Relaxed surfaces of Pr2SeS2 (P-3m1)

Miller indices refer to the conventional cell with roughly a = 4.6 Å, c = 7.4 Å. A slab's termination, or an adsorbate's site, needn't be the most stable one. Unless it was free, the lattice is the bulk crystal's, which may come from another functional.

A (01-11) slab (8 Pr, 8 S and 4 Se atoms), relaxed in r2SCAN+rVV10:
20
Lattice="4.6093 0 0 -2.3046 8.4036 0 0 0 28.2566" pbc="T T F"
S 2.305 4.625 7.634
Pr 0 5.944 8.592
Se 0 0.045 8.879
Pr 2.305 2.234 9.199
S 0 3.543 10.01
S 0 6.639 11.273
Pr 2.305 8.011 12.028
Se 2.305 1.882 12.334
Pr 0 4.149 12.715
S 2.305 5.487 13.49
S 0 0.201 14.767
Pr 2.305 1.539 15.542
Se 0 3.806 15.923
Pr 2.305 6.081 16.229
S 0 7.453 16.984
S 2.305 2.146 18.246
Pr 0 3.454 19.057
Se 2.305 5.643 19.377
Pr 0 8.148 19.665
S 0 1.064 20.622

A (0001) slab (4 Pr, 4 S and 2 Se atoms), relaxed in r2SCAN+rVV10:
10
Lattice="4.6093 0 0 -2.3046 3.9917 0 0 0 28.2706" pbc="T T F"
S 0 2.661 7.639
Pr 2.305 1.331 8.587
Se 0 0 10.431
Pr 0 2.661 12.281
S 2.305 1.331 13.096
S 0 2.661 15.174
Pr 2.305 1.331 15.989
Se 0 0 17.84
Pr 0 2.661 19.684
S 2.305 1.331 20.632

A (01-12) slab (24 Pr, 24 S and 12 Se atoms), relaxed in r2SCAN+rVV10:
60
Lattice="9.2185 0 0 0 10.8822 0 0 0 31.8355" pbc="T T F"
S 0 6.232 7.838
Se 0 10.111 7.85
S 4.609 6.918 7.913
Pr 2.059 8.07 8.364
Pr 7.16 8.07 8.364
Pr 4.609 5.137 10.138
Pr 0 4.83 10.217
Se 2.417 2.889 10.456
Se 6.801 2.889 10.456
S 2.501 9.913 10.48
S 6.718 9.913 10.48
Pr 0 0.406 10.6
S 2.207 6.469 10.579
S 7.011 6.469 10.579
Pr 4.609 0.768 11.125
Pr 2.334 8.119 12.784
Pr 6.885 8.119 12.784
S 0 9.59 12.897
S 0 2.03 13.09
Se 4.609 5.877 13.202
S 4.609 9.666 13.189
Se 0 5.847 13.312
S 4.609 2.179 13.466
Pr 2.223 3.613 13.645
Pr 6.996 3.613 13.645
Pr 0 0.134 15.332
Pr 4.609 0.203 15.549
S 2.253 1.673 15.76
S 6.965 1.673 15.76
Se 2.238 8.785 15.918
Se 6.98 8.785 15.918
S 2.253 5.015 16.076
S 6.965 5.015 16.076
Pr 4.609 6.486 16.287
Pr 0 6.554 16.503
Pr 2.223 3.075 18.191
Pr 6.996 3.075 18.191
S 4.609 4.509 18.369
Se 0 0.841 18.524
Se 4.609 0.812 18.634
S 4.609 7.905 18.647
S 0 4.659 18.745
S 0 7.981 18.938
Pr 2.334 9.452 19.052
Pr 6.885 9.452 19.052
Pr 4.609 5.92 20.711
Pr 0 6.282 21.236
S 2.207 0.22 21.256
S 7.011 0.22 21.256
Se 2.417 3.8 21.379
Se 6.801 3.8 21.379
S 2.501 7.658 21.356
S 6.718 7.658 21.356
Pr 0 1.859 21.618
Pr 4.609 1.551 21.698
Pr 2.059 9.501 23.471
Pr 7.16 9.501 23.471
S 4.609 10.653 23.923
S 0 0.457 23.998
Se 0 7.46 23.986

A (01-12) slab (12 Pr, 12 S and 6 Se atoms), relaxed in r2SCAN+rVV10:
30
Lattice="4.6093 0 0 0 10.8822 0 0 0 30.0276" pbc="T T F"
S 0 3.586 7.742
S 0 7.179 8.082
Pr 2.305 2.077 8.18
Se 0 0.003 8.371
Pr 2.305 8.565 8.767
Pr 0 5.187 10.034
S 2.305 6.579 10.763
Se 2.305 2.925 10.904
S 2.305 9.987 11.143
Pr 0 0.608 11.458
Pr 2.305 8.002 13.225
S 0 9.551 13.558
Se 0 5.85 13.658
S 0 2.095 13.797
Pr 2.305 3.66 14.107
Pr 0 0.1 15.92
S 2.305 1.665 16.23
Se 2.305 8.792 16.37
S 2.305 5.092 16.47
Pr 0 6.64 16.803
Pr 2.305 3.152 18.569
S 0 4.655 18.884
Se 0 0.835 19.123
S 0 8.063 19.264
Pr 2.305 9.455 19.994
Pr 0 6.077 21.261
Se 2.305 3.757 21.656
Pr 0 1.683 21.847
S 2.305 7.463 21.946
S 2.305 0.174 22.285

A (12-33) slab (16 Pr, 16 S and 8 Se atoms), relaxed in r2SCAN+rVV10 with the first 16 atoms held:
40
Lattice="8.7138 0 0 1.2191 12.1339 0 0 0 26.0823" pbc="T T F"
Se 1.219 4.255 11.111
Pr 8.364 7.039 11.647
S 7.677 9.734 11.64
S 4.694 3.03 11.868
Pr 4.007 5.726 11.861
Se 2.438 8.51 12.398
S 7.677 1.855 12.927
Pr 9.583 11.294 12.934
Pr 5.226 9.98 13.148
S 5.913 7.285 13.155
Se 2.438 0.631 13.685
Pr 0.869 3.415 14.221
S 8.896 6.11 14.214
Pr 5.226 2.101 14.435
S 7.132 11.54 14.442
Se 3.657 4.885 14.971
S 4.982 9.611 7.604
Pr 5.934 7.142 8.087
Se 8.594 8.317 8.599
S 5.056 1.467 8.857
Pr 6.997 10.9 9.19
S 3.501 6.766 9.252
Pr 2.713 9.379 9.367
Se 0.015 0.091 9.849
S 6.518 5.46 10.209
Pr 7.08 2.705 10.4
Pr 2.767 1.563 10.585
S 4.611 10.999 10.669
S 1.484 10.275 15.413
Pr 2.11 7.577 15.497
Pr 6.51 6.435 15.682
S 7.072 3.68 15.873
Se 4.862 9.049 16.233
Pr 3.382 11.895 16.715
S 1.376 2.374 16.83
Pr 7.812 10.374 16.892
S 8.534 7.673 17.225
Se 4.996 0.823 17.483
Pr 7.656 1.998 17.995
S 9.827 11.663 18.479

A (10-10) slab (16 Pr, 16 S and 8 Se atoms), relaxed in r2SCAN+rVV10:
40
Lattice="7.395 0 0 0 9.2185 0 0 0 31.527" pbc="T T F"
Se 0.368 0 8.047
S 4.736 2.292 8.868
S 4.736 6.927 8.868
Pr 1.974 2.025 9.293
Pr 1.974 7.194 9.293
S 2.355 4.609 10.218
Pr 5.68 0 10.308
Pr 5.216 4.609 10.264
S 2.887 0 10.744
Se 0.032 2.255 11.762
Se 0.032 6.963 11.762
S 4.654 4.609 12.936
Pr 1.764 4.609 12.995
S 4.826 0 13.148
Pr 1.857 0 13.3
Pr 5.522 2.34 14.389
Pr 5.522 6.878 14.389
S 2.646 2.387 14.458
S 2.646 6.831 14.458
Se 7.332 4.609 15.656
Se 0.063 0 15.871
S 4.749 2.222 17.069
Pr 1.873 2.269 17.138
Pr 1.873 6.949 17.138
S 4.749 6.997 17.069
Pr 5.538 4.609 18.227
S 2.569 4.609 18.379
Pr 5.631 0 18.532
S 2.741 0 18.591
Se 7.363 2.354 19.765
Se 7.363 6.865 19.765
S 4.508 4.609 20.783
Pr 1.715 4.609 21.219
Pr 2.179 0 21.263
S 5.04 0 21.309
Pr 5.421 2.585 22.234
Pr 5.421 6.634 22.234
S 2.659 2.317 22.659
S 2.659 6.901 22.659
Se 7.027 4.609 23.48

A (11-22) slab (12 Pr, 12 S and 6 Se atoms), relaxed in r2SCAN+rVV10 with the first 12 atoms held:
30
Lattice="7.9835 0 0 0 8.7138 0 0 0 27.2946" pbc="T T F"
Pr 1.331 3.487 11.691
Pr 2.661 7.845 11.692
S 5.322 8.531 12.119
Se 3.992 5.057 12.669
S 2.661 1.582 13.219
Pr 5.322 2.268 13.647
Pr 6.653 6.626 13.647
S 1.331 7.312 14.075
Se 0 3.838 14.625
S 6.653 0.363 15.175
Pr 1.331 1.049 15.603
Pr 2.661 5.407 15.603
Pr 3.288 1.594 8.141
S 5.817 2.467 8.063
Se 4.29 7.58 8.846
S 2.737 4.009 9.261
Pr 5.328 4.746 9.832
Pr 6.689 0.354 9.855
S 1.403 0.996 10.042
Se 7.904 6.242 10.814
S 6.672 2.796 11.302
S 5.304 6.098 15.992
Se 4.072 2.653 16.481
S 2.589 7.899 17.253
Pr 5.286 8.54 17.44
Pr 6.648 4.148 17.463
S 1.254 4.886 18.034
Se 7.685 1.314 18.448
S 6.158 6.428 19.231
Pr 0.704 7.3 19.154

A (12-34) slab (18 Pr, 18 S and 9 Se atoms), relaxed in r2SCAN+rVV10:
45
Lattice="10.8822 0 0 -5.0253 10.6964 0 0 0 25.6901" pbc="T T F"
S 0.079 10.354 7.826
Pr 0.039 7.666 7.942
S 6.069 5.303 7.967
Se 2.899 7.718 8.24
S 8.339 2.583 8.718
Pr 5.858 7.725 8.907
Pr 2.604 10.673 9.128
S -2.248 8.238 9.412
Se 0.166 0.102 9.557
Pr 3.268 0.304 9.919
S 0.114 5.78 9.94
Pr 6.246 3.831 10.216
Pr -0.313 3.019 10.296
Se 2.954 3.277 10.632
S 5.786 1.063 10.907
Pr 2.623 6.374 11.161
S 3.127 9.173 11.43
Se 5.841 6.681 11.541
S 8.52 4.095 11.924
Pr -1.911 6.827 11.894
Pr 5.552 9.945 12.51
S 0.21 1.996 12.84
Se -2.097 10.086 12.845
S 0.621 7.48 12.85
Pr 1.137 10.227 13.18
Pr 2.742 2.649 13.796
S 3.193 5.38 13.766
Se 5.873 2.795 14.149
S 8.587 0.302 14.261
Pr 9.091 3.101 14.529
S 5.928 8.412 14.783
Se -2.122 6.198 15.059
Pr 1.145 6.457 15.395
Pr 5.468 5.645 15.474
S 0.717 3.695 15.75
Pr -2.436 9.172 15.771
Se 0.665 9.374 16.133
S 3.079 1.238 16.278
Pr 4.085 9.499 16.562
Pr 5.856 1.751 16.783
S 3.375 6.893 16.972
Se 8.815 1.757 17.45
Pr 0.793 1.81 17.749
S 5.645 4.172 17.723
S -4.272 9.818 17.864

A (12-32) slab (32 Pr, 32 S and 16 Se atoms), relaxed in r2SCAN+rVV10 with the first 30 atoms held:
80
Lattice="11.8181 0 0 -5.6592 16.4833 0 0 0 26.7354" pbc="T T F"
Pr 10.145 4.402 11.738
Pr 7.316 12.644 11.738
S 8.854 1.944 11.898
S 6.024 10.186 11.898
S 3.73 4.954 12.044
Se -1.032 7.57 11.971
S 0.9 13.196 12.044
Se -3.861 15.812 11.971
Pr 2.438 2.496 12.204
Pr -0.391 10.738 12.204
Pr 1.923 6.925 13.135
Pr -0.907 15.167 13.135
S 0.631 4.467 13.295
S -2.198 12.709 13.295
Se 5.393 1.852 13.368
S 7.325 7.478 13.441
Se 2.563 10.093 13.368
S 4.496 15.719 13.441
Pr 6.034 5.02 13.601
Pr 3.204 13.261 13.601
Pr 8.348 1.207 14.532
Pr 5.518 9.449 14.532
S 4.227 6.991 14.692
S 1.397 15.232 14.692
S 1.932 1.759 14.837
Se 8.988 4.375 14.765
S -0.897 10.001 14.837
Se 6.159 12.617 14.765
Pr -2.189 7.543 14.998
Pr -5.018 15.785 14.998
S 2.117 5.784 7.719
S -0.729 14.183 7.689
Se 0.434 0.43 7.958
Pr -1.902 11.873 8.273
Pr 0.894 3.277 8.386
S 8.289 0.136 8.994
S -1.165 5.168 9.044
S 5.538 8.336 9.003
Pr 0.367 7.427 9.126
S -3.998 13.357 9.059
Pr -2.768 15.835 9.064
Se 0.781 10.653 9.181
Se 3.689 2.563 9.315
Pr 4.297 5.805 9.47
Pr 1.436 14.186 9.498
Pr 6.565 1.914 10.404
Pr 3.774 10.192 10.359
S -2.684 10.514 10.534
Se 7.123 5.009 10.646
S 2.583 7.717 10.593
Se 4.289 13.236 10.615
S -0.394 15.986 10.57
Pr 4.927 16.445 10.578
S 0.081 2.438 10.822
Pr 7.642 8.128 10.821
Pr 0.315 3.817 15.914
S 7.876 9.507 15.913
S 5.373 4.228 16.142
Se 0.833 6.936 16.089
Se -1.992 15.192 16.12
S 10.641 1.431 16.201
Pr -2.629 11.983 16.157
S 2.691 12.442 16.166
Pr 1.392 10.031 16.331
Pr 4.183 1.753 16.377
Pr 0.861 14.242 17.237
Pr 3.659 6.14 17.265
Se 4.268 9.382 17.42
Se 7.176 1.292 17.555
Pr 7.589 4.518 17.609
S 2.419 3.609 17.733
S 9.122 6.777 17.691
S -0.332 11.809 17.741
Pr 5.065 12.593 17.671
S 6.296 15.071 17.676
Pr 7.063 8.668 18.349
Pr 9.858 0.072 18.462
Se 7.523 11.515 18.778
S 5.84 6.16 19.017
S 3.026 14.245 19.047

A (02-21) slab (24 Pr, 24 S and 12 Se atoms), relaxed in r2SCAN+rVV10 with the first 26 atoms held:
60
Lattice="9.2185 0 0 -2.3046 15.3192 0 0 0 27.1215" pbc="T T F"
Se 2.305 1.04 11.634
Se 6.914 1.04 11.634
S 2.305 11.439 11.584
S 6.914 11.439 11.584
S 0 5.96 11.684
S 4.609 5.96 11.684
Pr 0 3.172 12.437
Pr 4.609 3.172 12.437
Pr 2.305 7.088 12.758
Pr 6.914 7.088 12.758
S 2.305 4.3 13.511
S 6.914 4.3 13.511
Se 0 9.22 13.561
Se 4.609 9.22 13.561
S 2.305 14.14 13.611
S 6.914 14.14 13.611
Pr 2.305 11.352 14.364
Pr 6.914 11.352 14.364
Pr 0 15.268 14.685
Pr 4.609 15.268 14.685
S 0 12.479 15.437
S 4.609 12.479 15.437
Se 0 2.08 15.488
Se 4.609 2.08 15.488
S 2.305 7.001 15.538
S 6.914 7.001 15.538
S 2.265 4.957 7.675
S 6.955 4.952 7.68
Se -0.003 0.429 7.998
Pr 2.07 2.313 8.708
Pr 7.149 2.311 8.723
Pr 4.611 5.849 8.911
Pr 0 6.195 8.918
S 0.061 13.005 9.531
S 4.551 12.988 9.529
S 4.606 3.048 9.585
Se 6.925 8.281 9.745
S 0.005 3.561 9.768
Se 2.292 8.286 9.761
Pr 4.615 10.341 10.527
Pr -0.005 10.358 10.533
Pr 6.912 14.14 10.652
Pr 2.309 14.059 10.824
Pr 2.3 4.381 16.298
Pr 6.916 4.3 16.469
Pr -0.005 8.099 16.594
Pr 4.614 8.082 16.589
Se 2.317 10.154 17.361
Se 6.903 10.159 17.377
S 4.605 14.879 17.354
S 2.308 0.072 17.536
S 4.549 5.434 17.591
S 0.058 5.451 17.592
Pr 4.61 12.245 18.203
Pr -0.002 12.591 18.21
Pr 4.844 0.807 18.414
Pr 8.983 0.809 18.399
Se 6.916 2.692 19.124
S 2.344 13.482 19.446
S 6.873 13.488 19.441

A (11-21) slab (24 Pr, 24 S and 12 Se atoms), relaxed in r2SCAN+rVV10 with the first 22 atoms held:
60
Lattice="8.7138 0 0 1.3995 14.1931 0 0 0 28.7616" pbc="T T F"
Se 3.838 6.468 12.181
Se 8.894 13.565 12.181
Pr 6.626 4.911 12.731
Pr 2.969 12.008 12.731
S 8.531 2.9 12.971
S 4.874 9.996 12.971
S 9.077 6.175 13.59
S 5.42 13.271 13.59
Pr 2.268 4.163 13.831
Pr 7.325 11.259 13.831
Se 5.057 2.606 14.381
Se 1.4 9.702 14.381
Pr 7.845 1.049 14.931
Pr 4.188 8.146 14.931
S 6.093 6.134 15.172
S 2.436 13.23 15.172
S 1.582 2.312 15.79
S 6.639 9.409 15.79
Pr 3.487 0.3 16.031
Pr 8.544 7.397 16.031
Se 2.619 5.84 16.581
Se 7.675 12.937 16.581
Se 1.577 13.742 8.061
S 6.141 10.493 8.331
S 1.357 3.328 8.392
Pr 8.316 5.31 8.598
Pr 4.145 12.513 8.698
S 1.809 6.818 9.077
S 6.511 14.016 9.067
Pr 8.355 12.034 9.418
Pr 3.485 4.67 9.707
Se 6.287 3.412 9.948
Se 2.623 10.369 10.157
Pr 0.322 1.564 10.372
Pr 5.429 8.977 10.512
S 7.266 6.804 10.625
S 3.706 13.941 10.951
S 7.872 10.074 11.381
S 2.758 2.852 11.465
Pr 4.798 0.885 11.601
Pr 1.06 8.043 11.553
Pr 5.396 4.266 17.209
Pr 1.658 11.423 17.16
S 3.698 9.457 17.296
S 7.298 2.235 17.38
S 4.15 12.561 17.811
S 7.904 5.504 18.136
Pr 1.027 3.332 18.249
Pr 6.134 10.744 18.39
Se 3.834 1.94 18.604
Se 8.883 8.896 18.814
Pr 2.971 7.638 19.054
Pr 6.815 0.275 19.343
S 4.648 5.49 19.684
S 1.344 12.486 19.695
Pr 3.711 13.988 20.064
Pr 6.854 6.999 20.163
S 0.315 1.815 20.431
S 5.099 8.98 20.369
Se 6.278 12.76 20.701
